Relaxed surfaces of LaOAsSn (P-3m1)

Miller indices refer to the conventional cell with roughly a = 4.1 Å, c = 12.4 Å. A slab's termination, or an adsorbate's site, needn't be the most stable one. Unless it was free, the lattice is the bulk crystal's, which may come from another functional.

A (0001) slab (2 As, 2 La, 2 O and 2 Sn atoms), relaxed in r2SCAN+rVV10:
8
Lattice="4.1022 0 0 -2.0511 3.5526 0 0 0 25.7228" pbc="T T F"
Sn 2.051 1.184 7.786
As 0 0 9.218
La 0 2.368 11.361
O 2.051 1.184 11.989
O 0 2.368 13.734
La 2.051 1.184 14.361
As 0 0 16.504
Sn 0 2.368 17.937

A (01-11) slab (8 As, 8 La, 8 O and 8 Sn atoms), relaxed in r2SCAN+rVV10:
32
Lattice="4.1022 0 0 -2.0511 12.9035 0 0 0 28.802" pbc="T T F"
Sn 0 7.665 8.012
As 2.051 9.392 8.552
O 2.051 0.974 8.827
La 0 11.705 9.395
La 0 1.937 9.501
As 2.051 4.353 9.829
O 2.051 12.562 10.294
Sn 0 5.921 10.516
Sn 2.051 8.695 11.21
O 0 2.085 11.911
As 0 10.31 12.12
La 2.051 12.711 12.678
La 2.051 3.038 12.79
As 0 5.512 13.238
O 2.051 0.752 13.565
Sn 2.051 7.16 14.032
Sn 0 9.656 14.77
O 2.051 3.161 15.237
As 2.051 11.303 15.564
La 2.051 0.875 16.012
La 0 4.104 16.124
As 2.051 6.506 16.682
O 0 1.828 16.891
Sn 0 8.121 17.592
Sn 2.051 10.895 18.286
O 0 4.254 18.508
As 0 12.463 18.973
La 0 1.976 19.301
La 2.051 5.111 19.407
O 2.051 2.938 19.975
As 0 7.424 20.25
Sn 2.051 9.151 20.79

A (01-12) slab (8 As, 8 La, 8 O and 8 Sn atoms), relaxed in r2SCAN+rVV10 with the first 14 atoms held:
32
Lattice="4.1022 0 0 0 14.2955 0 0 0 26.7877" pbc="T T F"
La 2.051 4.243 11.622
As 0 6.697 11.581
Sn 0 11.098 11.789
Sn 2.051 8.495 11.916
La 0 1.054 12.083
As 2.051 12.896 12.124
O 2.051 2.182 12.802
O 2.051 4.881 13.985
La 0 6.009 14.704
As 2.051 8.462 14.664
Sn 2.051 12.864 14.872
Sn 0 10.26 14.998
As 0 0.366 15.207
La 2.051 2.82 15.166
O 2.051 1.299 8.108
As 2.051 4.795 8.475
La 0 2.447 8.584
Sn 0 6.515 8.73
Sn 2.051 9.3 8.983
As 0 11.104 9.028
La 2.051 13.628 9.124
O 0 0.334 9.825
O 0 3.086 10.915
O 0 3.977 15.872
O 0 6.729 16.963
La 2.051 7.73 17.664
As 0 10.255 17.76
Sn 2.051 12.059 17.805
Sn 0 0.547 18.057
La 0 4.616 18.203
As 2.051 2.268 18.313
O 2.051 5.763 18.68

A (12-33) slab (18 As, 18 La, 18 O and 18 Sn atoms), relaxed in r2SCAN+rVV10:
72
Lattice="10.8533 0 0 -0.7752 13.0425 0 0 0 26.8424" pbc="T T F"
As 6.903 3.63 7.714
Sn 8.958 5.276 7.744
O 2.311 0.871 8.075
La 4.518 1.682 8.288
As 10.132 9.626 8.731
Sn 5.347 5.526 8.822
La 1.595 11.783 8.782
As 3.021 4.163 9.041
Sn 8.046 8.056 9.092
O 3.716 12.558 9.065
La 0.782 2.02 9.401
O 9.455 1.231 9.459
As 6.275 9.89 10.057
La 8.629 12.113 10.088
Sn 1.553 6.106 10.177
As 10.026 4.703 10.257
Sn 4.041 8.416 10.285
O 0.106 12.779 10.259
O 5.42 1.784 10.456
La 7.783 2.458 10.527
Sn 0.034 8.905 11.216
La 4.677 12.537 11.176
As 2.397 10.297 11.445
O 7.735 0.19 11.456
As 6.167 5.138 11.509
Sn 8.502 6.483 11.585
O 1.541 2.19 11.699
La 3.851 2.942 11.877
La 0.82 12.988 12.532
O 3.88 0.65 12.665
Sn 6.993 9.316 12.685
As 9.358 10.733 12.72
As 2.276 5.606 12.824
Sn 4.644 6.933 12.812
O 8.536 2.639 12.921
La -0.017 3.344 13.126
La 8.544 0.389 13.716
O -0.008 1.093 13.922
Sn 3.108 9.842 14.03
As 5.476 11.169 14.018
As 9.248 6.042 14.122
O 4.648 3.083 14.178
Sn 0.759 7.459 14.157
La 6.933 3.787 14.311
La 4.676 0.79 14.966
O 6.986 1.542 15.144
Sn 10.104 10.292 15.257
As 1.585 11.637 15.334
O 0.793 3.543 15.386
As 5.356 6.478 15.397
Sn 7.719 7.87 15.627
La 3.075 4.237 15.666
La 0.745 1.275 16.315
O 3.108 1.949 16.387
O 7.646 3.996 16.583
Sn 3.711 8.359 16.558
As 8.58 12.072 16.586
Sn 6.2 10.669 16.665
La 9.977 4.662 16.754
As 1.478 6.885 16.786
La 7.745 1.712 17.441
O 9.925 2.502 17.383
O 4.037 4.216 17.778
Sn -0.293 8.718 17.751
As 4.731 12.611 17.801
Sn 2.405 11.249 18.02
La 6.158 4.992 18.061
As 8.474 7.148 18.112
La 4.009 2.051 18.555
O 6.217 2.862 18.768
As 1.625 0.103 19.128
Sn 9.648 11.499 19.099

A (01-13) slab (8 As, 8 La, 8 O and 8 Sn atoms), relaxed in r2SCAN+rVV10 with the first 10 atoms held:
32
Lattice="4.1022 0 0 -2.0511 16.3544 0 0 0 25.8036" pbc="T T F"
La 2.051 4.995 11.027
La 0 1.95 12.082
O 2.051 3.193 12.575
Sn 2.051 14.074 12.594
As 0 15.903 12.584
O 2.051 6.067 13.228
As 2.051 9.712 13.219
Sn 0 11.541 13.209
La 0 7.31 13.722
La 2.051 4.265 14.776
Sn 0 6.742 7.729
As 2.051 4.98 7.849
O 2.051 1.468 8.124
La 0 2.706 8.375
La 0 16.093 9.473
As 2.051 13.527 9.897
O 0 0.805 9.981
Sn 0 11.759 10.174
O 0 3.706 10.547
As 0 7.356 10.529
Sn 2.051 9.115 10.486
Sn 2.051 0.145 15.317
As 0 1.904 15.274
O 0 5.554 15.256
Sn 2.051 13.856 15.63
O 0 8.456 15.822
As 0 12.088 15.907
La 2.051 9.522 16.33
La 0 6.555 17.428
O 2.051 7.792 17.679
As 2.051 4.281 17.955
Sn 0 2.519 18.075

A (12-34) slab (18 As, 18 La, 18 O and 18 Sn atoms), relaxed in r2SCAN+rVV10:
72
Lattice="10.8533 0 0 -4.6514 13.5176 0 0 0 27.4502" pbc="T T F"
As -0.035 2.813 7.887
Sn 1.565 4.852 7.948
O 6.211 0.302 8.521
La 8.424 1.086 8.646
Sn -1.542 4.983 8.794
As 6.973 3.708 9.06
La 1.606 11.775 9.465
As -0.712 9.702 9.602
La 4.678 1.59 9.709
O 3.737 12.551 9.67
O 2.514 0.814 9.894
Sn 8.005 8.208 9.932
Sn 5.437 5.764 9.966
As 3.067 4.322 10.246
La -2.202 12.256 10.746
O 9.3 1.451 10.797
La 0.823 2.129 10.817
O 0.133 12.937 10.816
As 6.27 10.124 10.934
Sn 1.503 6.398 11.296
Sn 4.04 8.654 11.35
As -0.78 4.881 11.495
La 4.682 12.79 11.775
O 5.438 2.018 11.952
O -3.887 13.512 11.989
La 7.747 2.769 12.068
Sn -0.009 9.216 12.169
As 2.392 10.606 12.294
Sn -2.292 6.83 12.537
As 6.17 5.523 12.658
La 0.825 13.393 13.05
O 7.757 0.587 13.116
O 1.559 2.576 13.17
La 3.853 3.308 13.24
Sn 6.993 9.898 13.512
As -1.475 11.191 13.533
As 2.25 6.062 13.917
Sn 4.636 7.354 13.938
La 1.573 0.427 14.21
O 3.868 1.159 14.28
O 8.523 3.148 14.334
La -0.05 3.859 14.401
As 5.458 11.73 14.792
Sn 3.067 10.422 14.913
As -1.616 6.646 15.157
Sn 0.784 8.036 15.281
La 8.533 0.966 15.382
O -0.011 1.716 15.498
O 4.662 3.74 15.462
La 6.946 4.463 15.676
As 1.555 12.372 15.955
Sn 7.589 8.598 16.1
Sn -0.728 10.855 16.155
As 5.358 7.128 16.516
La 4.604 1.605 16.633
O 0.643 4.315 16.634
O 6.98 2.283 16.653
La 2.978 4.996 16.705
As -2.292 12.931 17.205
Sn 3.623 9.044 17.518
Sn 6.192 11.488 17.484
O 2.913 2.921 17.557
La 0.748 2.144 17.742
O 7.891 4.702 17.781
As 1.487 7.55 17.848
La -0.83 5.477 17.985
As 9.307 0.027 18.39
Sn 2.318 12.269 18.656
La 7.856 2.649 18.804
O -0.785 3.433 18.929
Sn -0.79 12.401 19.502
As 5.461 0.922 19.563
